Relaxed structures: P63/mmc WS2(0001) on P21 Te2O5(001)

6 cells of WS2(0001) on 2 of Te2O5(001), with [1-100] along [100]; the film is strained by −1.5% and −2.1% in the plane and +1.4% along its normal. The learned potential PET-MAD placed the film on the substrate, for up to three pairs of terminations. DFT then relaxed up to 6 Å on each side of the interface, with the rest of the substrate held and the rest of the film rigid, and the same atoms of each slab alone.

The interface (60 O, 48 S, 24 Te and 24 W atoms), relaxed in r2SCAN+rVV10:
156
Lattice="0 5.3706 0 -9.3615 0 0 0 0 61.44" pbc="T T F"
O -7.599 0.84 6.958
O -2.918 0.84 6.958
Te -9.09 1.297 7.843
Te -4.409 1.297 7.843
O -8.411 2.681 9.071
O -3.73 2.681 9.071
O -8.939 5.297 9.225
O -4.258 5.297 9.225
O -6.363 1.237 10.043
O -1.682 1.237 10.043
O -6.292 3.908 10.08
O -1.611 3.908 10.08
Te -7.532 2.623 10.755
Te -2.852 2.623 10.755
Te -5.209 5.284 10.903
Te -0.529 5.284 10.903
O -8.686 1.296 11.6
O -4.005 1.296 11.6
O -8.628 3.983 11.575
O -3.947 3.983 11.575
O -6.567 2.541 12.415
O -1.886 2.541 12.415
O -6.036 5.239 12.596
O -1.356 5.239 12.596
Te -7.012 1.25 13.776
Te -2.331 1.25 13.776
O -5.369 1.565 14.612
O -0.688 1.565 14.612
O -7.709 2.97 14.71
O -3.029 2.97 14.71
Te -9.352 3.286 15.546
Te -4.672 3.286 15.546
O -8.377 4.667 16.726
O -3.696 4.667 16.726
O -8.923 2.013 16.908
O -4.242 2.013 16.908
O -6.311 0.617 17.747
O -1.63 0.617 17.747
O -6.297 3.296 17.709
O -1.616 3.296 17.709
Te -7.526 4.66 18.378
Te -2.845 4.66 18.378
Te -5.186 1.944 18.571
Te -0.505 1.944 18.571
O -8.651 0.617 19.202
O -3.97 0.617 19.202
O -8.637 3.308 19.24
O -3.957 3.308 19.24
O -6.583 4.591 20.041
O -1.902 4.591 20.041
O -6.036 1.937 20.223
O -1.356 1.937 20.223
Te -7.012 3.318 21.403
Te -2.331 3.318 21.403
O -5.369 3.634 22.239
O -0.688 3.634 22.239
O -7.709 5.039 22.337
O -3.029 5.039 22.337
Te -9.352 5.354 23.173
Te -4.672 5.354 23.173
O -8.393 1.33 24.394
O -3.715 1.333 24.396
O -4.255 4.046 24.518
O -8.936 4.051 24.523
O -6.347 2.653 25.376
O -1.672 2.658 25.407
O -6.321 5.326 25.36
O -1.638 5.333 25.384
Te -7.548 1.31 26.065
Te -2.881 1.309 26.073
Te -5.194 3.967 26.18
Te -0.506 3.971 26.191
O -8.683 2.646 26.861
O -4.013 2.647 26.862
O -8.666 5.321 26.893
O -3.999 5.316 26.894
O -6.617 1.308 27.739
O -1.946 1.34 27.745
O -6.106 3.934 27.836
O -1.398 3.96 27.863
Te -6.636 5.309 29.112
Te -1.895 5.362 29.129
O -5.061 0.373 29.827
O -0.313 0.506 29.778
S -8.634 1.6 32.577
S -5.52 1.609 32.591
S -2.402 1.596 32.574
S -7.076 4.282 32.587
S -3.959 4.281 32.582
S -0.841 4.275 32.582
W -7.078 0.709 34.167
W -3.961 0.704 34.163
W -0.836 0.702 34.155
W -8.64 3.387 34.165
W -5.516 3.391 34.173
W -2.4 3.388 34.166
S -8.643 1.596 35.748
S -2.396 1.593 35.743
S -0.839 4.283 35.745
S -5.517 1.598 35.754
S -7.082 4.284 35.75
S -3.955 4.284 35.752
S -7.087 0.679 38.885
S -3.967 0.679 38.885
S -0.846 0.679 38.885
S -8.647 3.365 38.885
S -5.527 3.365 38.885
S -2.406 3.365 38.885
W -8.648 1.573 40.466
W -5.527 1.573 40.466
W -2.407 1.573 40.466
W -7.087 4.258 40.466
W -3.967 4.258 40.466
W -0.846 4.258 40.466
S -7.087 0.679 42.046
S -3.966 0.679 42.046
S -0.846 0.679 42.046
S -8.647 3.365 42.046
S -5.527 3.365 42.046
S -2.406 3.365 42.046
S -8.644 1.575 45.181
S -5.523 1.575 45.181
S -2.403 1.575 45.181
S -7.083 4.26 45.181
S -3.963 4.26 45.181
S -0.843 4.26 45.181
W -7.084 0.682 46.762
W -3.963 0.682 46.762
W -0.843 0.682 46.762
W -8.644 3.367 46.762
W -5.523 3.367 46.762
W -2.403 3.367 46.762
S -8.644 1.575 48.342
S -5.523 1.575 48.342
S -2.403 1.575 48.342
S -7.083 4.26 48.342
S -3.963 4.26 48.342
S -0.842 4.26 48.342
S -7.089 0.681 51.398
S -3.969 0.681 51.398
S -0.848 0.681 51.398
S -8.649 3.367 51.398
S -5.529 3.367 51.398
S -2.408 3.367 51.398
W -8.65 1.573 52.978
W -5.529 1.573 52.978
W -2.409 1.573 52.978
W -7.09 4.259 52.978
W -3.969 4.259 52.978
W -0.849 4.259 52.978
S -7.088 0.68 54.558
S -3.967 0.68 54.558
S -0.847 0.68 54.558
S -8.648 3.366 54.558
S -5.527 3.366 54.558
S -2.407 3.366 54.558

The strained slab of P63/mmc WS2(0001) alone (48 S and 24 W atoms), relaxed in r2SCAN+rVV10:
72
Lattice="0 5.3706 0 -9.3615 0 0 0 0 35.84" pbc="T T F"
S -8.623 1.533 6.974
S -5.502 1.533 6.975
S -2.381 1.533 6.975
S -7.062 4.218 6.974
S -3.942 4.218 6.975
S -0.821 4.218 6.975
W -7.063 0.638 8.555
W -3.943 0.638 8.555
W -0.822 0.638 8.555
W -8.624 3.324 8.555
W -5.503 3.324 8.555
W -2.383 3.324 8.555
S -8.623 1.532 10.135
S -5.503 1.532 10.135
S -2.382 1.532 10.135
S -7.064 4.218 10.135
S -3.943 4.218 10.136
S -0.822 4.218 10.135
S -7.067 0.638 13.193
S -3.946 0.638 13.193
S -0.826 0.638 13.193
S -8.627 3.323 13.193
S -5.507 3.323 13.193
S -2.386 3.323 13.193
W -8.627 1.531 14.774
W -5.507 1.531 14.774
W -2.386 1.531 14.774
W -7.067 4.217 14.774
W -3.947 4.217 14.774
W -0.826 4.217 14.774
S -7.067 0.638 16.354
S -3.946 0.638 16.354
S -0.826 0.638 16.354
S -8.627 3.324 16.354
S -5.506 3.324 16.354
S -2.386 3.324 16.354
S -8.623 1.534 19.489
S -5.503 1.534 19.489
S -2.382 1.534 19.489
S -7.063 4.219 19.489
S -3.943 4.219 19.489
S -0.822 4.219 19.489
W -7.063 0.64 21.07
W -3.943 0.64 21.07
W -0.822 0.64 21.07
W -8.623 3.326 21.07
W -5.503 3.326 21.07
W -2.382 3.326 21.07
S -8.623 1.534 22.65
S -5.503 1.534 22.65
S -2.382 1.534 22.65
S -7.063 4.219 22.65
S -3.942 4.219 22.65
S -0.822 4.219 22.65
S -7.069 0.64 25.706
S -3.948 0.64 25.706
S -0.828 0.64 25.706
S -8.629 3.325 25.706
S -5.508 3.325 25.706
S -2.388 3.325 25.706
W -8.63 1.532 27.286
W -5.509 1.532 27.286
W -2.389 1.532 27.286
W -7.069 4.218 27.286
W -3.949 4.218 27.286
W -0.828 4.218 27.286
S -7.067 0.639 28.866
S -3.947 0.639 28.866
S -0.826 0.639 28.866
S -8.627 3.325 28.866
S -5.507 3.325 28.866
S -2.386 3.325 28.866
